Relaxed structures from a DFT study of these cases:
- (tert-butyl)phosphine adsorbed on amorphous HfO2 with 6.7 OH per nm²
- the reaction PH2(tBu) → C4H10P* + H* (by P-H scission, with the H going to the surface's O; PH2(tBu) = (tert-butyl)phosphine) on amorphous HfO2 with 6.7 OH per nm²
- the reaction PH2(tBu) → PH(tBu)* + H* (PH2(tBu) = (tert-butyl)phosphine) on amorphous HfO2 with 6.7 OH per nm²
- the reaction O-H* + PH2(tBu) → O-PH(tBu)* + H2 (PH2(tBu) = (tert-butyl)phosphine) on amorphous HfO2 with 6.7 OH per nm²

They can include metastable forms and reference structures, such as a clean host or a free molecule. Learned potentials proposed many of the starting structures, and made any amorphous part.

A slab (C4H23Hf28O63P), relaxed in r2SCAN+rVV10 with the first 49 atoms held:
119
Lattice="11.0452 0 0 -0.3012 10.8186 0 0 0 32.5" pbc="T T F"
H 3.936 6.808 6
O 4.146 7.474 6.655
H 0.503 1.544 7.021
H 2.618 3.776 7.006
O 1.034 0.885 7.479
O 1.971 3.436 7.627
H 6.892 8.544 7.691
O 1.544 9.102 7.87
O 9.528 8.735 8.066
Hf 3.057 7.979 8.209
H 4.377 10.627 8.22
O 2.018 6.307 8.3
O 4.565 9.685 8.312
O 6.901 8.256 8.61
Hf -0.088 9.996 8.558
O 10.165 4.413 8.75
Hf 2.333 1.742 8.914
O 4.261 1.958 8.916
Hf 1.026 4.792 8.981
H 6.879 6.044 8.958
O 9.872 0.572 9.287
O 6.962 5.309 9.578
O 7.57 2.533 9.751
Hf 8.725 8.243 9.782
O 1.72 0.124 9.932
Hf 5.617 9.168 10.042
O 1.548 3.061 10.13
Hf 8.717 4.309 10.109
O 3.958 7.954 10.117
Hf 5.618 2.347 10.356
O 9.403 6.454 10.39
O 10.53 9.066 10.431
O 5.564 0.263 10.567
Hf 8.797 1.012 10.78
O 7.66 9.826 10.836
O 0.983 5.385 10.872
O 5.046 4.194 10.951
O 6.887 7.56 10.973
O 9.74 2.813 11.216
Hf 6.206 5.764 11.69
O 1.466 8.172 11.661
Hf 0.732 10.249 11.7
Hf -0.152 6.857 11.828
Hf 0.517 3.438 11.92
O 7.726 4.499 11.956
O 4.279 2.08 12.061
O 6.846 1.814 12.203
Hf 3.387 7.977 12.179
O 5.192 9.052 12.168
O 9.95 0.18 12.269
O 0.985 1.49 12.36
O 4.186 6.133 12.367
Hf 5.15 0.307 12.646
O 10.297 5.046 12.615
O 2.78 10.194 12.558
Hf 7.387 8.708 12.742
Hf 4.049 3.941 12.837
O 9.412 8.103 12.82
O 2.068 4.031 13.135
O 6.776 6.886 13.44
O 6.702 10.467 13.495
Hf 7.464 3.149 13.592
O 5.812 4.361 13.658
O 0.434 9.911 13.732
O 0.429 6.861 13.931
Hf 10.753 1.063 14.001
O -0.048 3.158 14.215
O 3.002 8.113 14.236
O 8.837 1.762 14.328
O 4.458 0.078 14.543
Hf 10.311 5.157 14.607
O 3.848 2.737 14.665
O 8.333 4.724 14.827
Hf 10.166 8.624 14.767
Hf 2.247 10.107 14.758
O 7.894 8.728 14.874
O 6.487 1.904 14.986
H 5.757 5.055 15.015
O 1.527 1.21 15.083
Hf 1.894 3.312 15.073
Hf 7.823 0.177 15.176
O 3.197 5.139 15.19
Hf 7.535 6.651 15.289
Hf 1.976 6.856 15.414
O 9.565 10.519 15.386
O 9.533 6.846 15.638
O 0.818 5.011 15.882
O 5.88 5.552 15.918
O 0.984 8.638 15.871
Hf 4.769 1.505 15.968
O 6.38 0.097 16.693
O 3.074 10.797 16.687
Hf 4.196 4.896 16.927
O 2.892 3.118 17.01
O 3.333 6.908 17.003
H 6.38 3.307 17.107
H 5.785 10.069 17.116
O 5.434 3.153 17.205
H 3.977 7.586 17.323
H 2.759 0.039 17.421
P 6.995 7.885 17.656
O 5.537 8.388 17.734
H 7.833 9.051 17.708
H 2.498 3.037 17.885
H 9.6 6.91 18.33
H 7.754 5.116 18.391
O 3.94 5.064 18.878
H 6.219 5.435 19.234
C 7.294 5.624 19.246
C 7.618 7.119 19.234
C 9.138 7.308 19.24
H 3.49 5.807 19.283
H 9.414 8.361 19.325
H 9.567 6.774 20.092
H 7.696 5.164 20.154
H 5.885 7.719 20.396
C 6.971 7.819 20.425
H 7.208 8.886 20.436
H 7.334 7.38 21.359

A slab (C4H23Hf28O63P), relaxed in r2SCAN+rVV10 with the first 49 atoms held:
119
Lattice="11.0452 0 0 -0.3012 10.8186 0 0 0 32.5" pbc="T T F"
H 3.936 6.808 6
O 4.146 7.474 6.655
H 0.503 1.544 7.021
H 2.618 3.776 7.006
O 1.034 0.885 7.479
O 1.971 3.436 7.627
H 6.892 8.544 7.691
O 1.544 9.102 7.87
O 9.528 8.735 8.066
Hf 3.057 7.979 8.209
H 4.377 10.627 8.22
O 2.018 6.307 8.3
O 4.565 9.685 8.312
O 6.901 8.256 8.61
Hf -0.088 9.996 8.558
O 10.165 4.413 8.75
Hf 2.333 1.742 8.914
O 4.261 1.958 8.916
Hf 1.026 4.792 8.981
H 6.879 6.044 8.958
O 9.872 0.572 9.287
O 6.962 5.309 9.578
O 7.57 2.533 9.751
Hf 8.725 8.243 9.782
O 1.72 0.124 9.932
Hf 5.617 9.168 10.042
O 1.548 3.061 10.13
Hf 8.717 4.309 10.109
O 3.958 7.954 10.117
Hf 5.618 2.347 10.356
O 9.403 6.454 10.39
O 10.53 9.066 10.431
O 5.564 0.263 10.567
Hf 8.797 1.012 10.78
O 7.66 9.826 10.836
O 0.983 5.385 10.872
O 5.046 4.194 10.951
O 6.887 7.56 10.973
O 9.74 2.813 11.216
Hf 6.206 5.764 11.69
O 1.466 8.172 11.661
Hf 0.732 10.249 11.7
Hf -0.152 6.857 11.828
Hf 0.517 3.438 11.92
O 7.726 4.499 11.956
O 4.279 2.08 12.061
O 6.846 1.814 12.203
Hf 3.387 7.977 12.179
O 5.192 9.052 12.168
O 9.968 0.188 12.261
O 1.001 1.499 12.363
O 4.177 6.142 12.36
O 10.286 5.046 12.605
O 2.786 10.197 12.574
Hf 5.142 0.31 12.657
Hf 7.386 8.705 12.746
Hf 4.023 3.942 12.795
O 9.403 8.116 12.839
O 2.049 4.105 13.168
O 6.801 6.874 13.421
O 6.705 10.467 13.495
Hf 7.431 3.163 13.588
O 5.785 4.371 13.588
O 0.437 9.911 13.737
O 0.411 6.855 13.932
Hf 10.763 1.07 14.002
O -0.042 3.154 14.215
O 3.001 8.103 14.248
O 8.831 1.776 14.315
O 4.464 0.11 14.568
O 3.823 2.755 14.577
Hf 10.289 5.146 14.596
O 8.302 4.735 14.828
Hf 10.166 8.623 14.785
Hf 2.257 10.107 14.764
H 5.573 5.218 14.927
O 7.841 8.712 14.941
O 6.466 1.932 14.985
O 1.531 1.204 15.09
Hf 1.913 3.335 15.106
Hf 7.81 0.218 15.165
Hf 7.511 6.647 15.285
O 3.218 5.162 15.373
Hf 1.948 6.817 15.401
O 9.541 10.522 15.373
O 9.528 6.84 15.643
O 5.765 5.702 15.788
O 0.787 4.995 15.87
O 0.968 8.63 15.876
Hf 4.697 1.618 15.966
O 6.42 0.198 16.749
O 3.086 10.814 16.714
O 3.014 2.935 16.94
H 6.417 3.441 16.89
O 5.497 3.277 17.122
Hf 4.236 5.03 17.152
O 3.052 6.901 17.172
H 5.855 10.214 17.21
H 2.692 0.208 17.345
H 2.743 2.972 17.87
H 9.043 5.059 17.89
H 2.992 7.514 17.905
P 6.843 7 17.991
H 9.751 7.461 18.039
O 5.571 6.154 18.341
H 6.566 8.319 18.472
O 3.33 4.548 18.883
C 8.61 5.122 18.893
H 7.778 4.417 18.966
C 9.313 7.533 19.036
C 8.156 6.549 19.214
H 8.997 8.565 19.209
H 9.382 4.811 19.602
H 3.541 4.95 19.726
H 10.099 7.302 19.761
C 7.588 6.618 20.631
H 6.721 5.964 20.738
H 7.284 7.635 20.888
H 8.349 6.3 21.349

A slab (C4H25Hf28O63P), relaxed in r2SCAN+rVV10 with the first 49 atoms held:
121
Lattice="11.0452 0 0 -0.3012 10.8186 0 0 0 32.5" pbc="T T F"
H 3.936 6.808 6
O 4.147 7.473 6.655
H 0.503 1.544 7.021
H 2.618 3.776 7.005
O 1.034 0.885 7.479
O 1.971 3.436 7.627
H 6.892 8.544 7.691
O 1.544 9.102 7.869
O 9.528 8.735 8.066
Hf 3.057 7.979 8.209
H 4.377 10.627 8.22
O 2.018 6.307 8.3
O 4.565 9.685 8.312
O 6.901 8.257 8.61
Hf -0.088 9.996 8.559
O 10.165 4.413 8.75
Hf 2.333 1.742 8.914
O 4.261 1.958 8.916
Hf 1.026 4.792 8.981
H 6.879 6.044 8.958
O 9.872 0.572 9.287
O 6.962 5.309 9.578
O 7.571 2.533 9.751
Hf 8.725 8.243 9.782
O 1.72 0.124 9.932
Hf 5.617 9.168 10.042
O 1.548 3.061 10.13
Hf 8.717 4.309 10.109
O 3.958 7.954 10.117
Hf 5.618 2.347 10.356
O 9.403 6.454 10.389
O 10.53 9.066 10.431
O 5.564 0.263 10.567
Hf 8.797 1.012 10.78
O 7.66 9.826 10.836
O 0.983 5.385 10.872
O 5.046 4.194 10.951
O 6.887 7.56 10.973
O 9.74 2.813 11.216
Hf 6.206 5.764 11.69
O 1.466 8.172 11.661
Hf 0.733 10.249 11.7
Hf -0.152 6.857 11.828
Hf 0.517 3.438 11.92
O 7.726 4.499 11.956
O 4.279 2.079 12.061
O 6.846 1.814 12.203
Hf 3.387 7.977 12.179
O 5.192 9.052 12.168
O 9.987 0.171 12.238
O 1.009 1.5 12.356
O 4.183 6.135 12.35
O 10.281 5.053 12.594
O 2.797 10.184 12.578
Hf 5.202 0.299 12.677
Hf 4.022 3.956 12.787
O 9.42 8.112 12.795
Hf 7.382 8.742 12.757
O 2.052 4.068 13.141
O 6.79 6.892 13.444
Hf 7.438 3.104 13.618
O 5.783 4.342 13.613
O 6.689 10.453 13.569
O 0.447 9.914 13.725
O 0.399 6.861 13.923
Hf 10.759 1.073 13.976
O 8.837 1.749 14.239
O -0.073 3.167 14.172
O 2.993 8.114 14.265
O 4.453 0.093 14.588
Hf 10.249 5.133 14.574
O 3.813 2.857 14.71
Hf 10.155 8.601 14.737
Hf 2.244 10.079 14.741
O 8.283 4.72 14.803
H 5.739 5.025 14.828
O 7.972 8.697 14.873
O 6.41 1.84 15.041
O 1.517 1.279 15.08
Hf 1.844 3.349 15.065
O 3.226 5.3 15.143
Hf 7.967 0.179 15.318
Hf 7.517 6.663 15.288
Hf 1.874 6.841 15.39
O 9.648 10.516 15.364
O 9.529 6.814 15.629
O 0.772 4.999 15.833
O 5.84 5.527 15.759
Hf 4.665 1.578 15.945
O 0.973 8.643 15.873
O 3.251 0.02 16.667
Hf 4.231 4.995 16.847
H 8.165 1.327 16.85
O 6.591 9.986 16.855
O 2.783 3.331 17.066
H 6.764 8.511 17.122
H 6.284 3.254 17.191
O 6.904 7.5 17.174
H 2.551 0.174 17.308
O 5.32 3.227 17.251
O 2.85 6.597 17.268
H 6.182 7.052 17.699
H 2.201 3.292 17.831
P 6.057 0.037 17.915
H 2.951 7.157 18.04
O 5.097 5.986 18.436
H 4.929 9.828 18.457
H 8.655 10.541 18.621
H 8.089 2.117 18.773
H 5.7 5.476 18.986
H 7.752 9.214 19.369
C 7.06 0.338 19.475
C 8.004 10.274 19.455
C 7.452 1.813 19.604
H 6.566 2.454 19.619
H 8.56 10.415 20.388
H 7.994 1.963 20.543
H 5.201 0.508 20.616
H 5.633 9.717 20.672
C 5.851 10.786 20.653
H 6.644 0.236 21.592
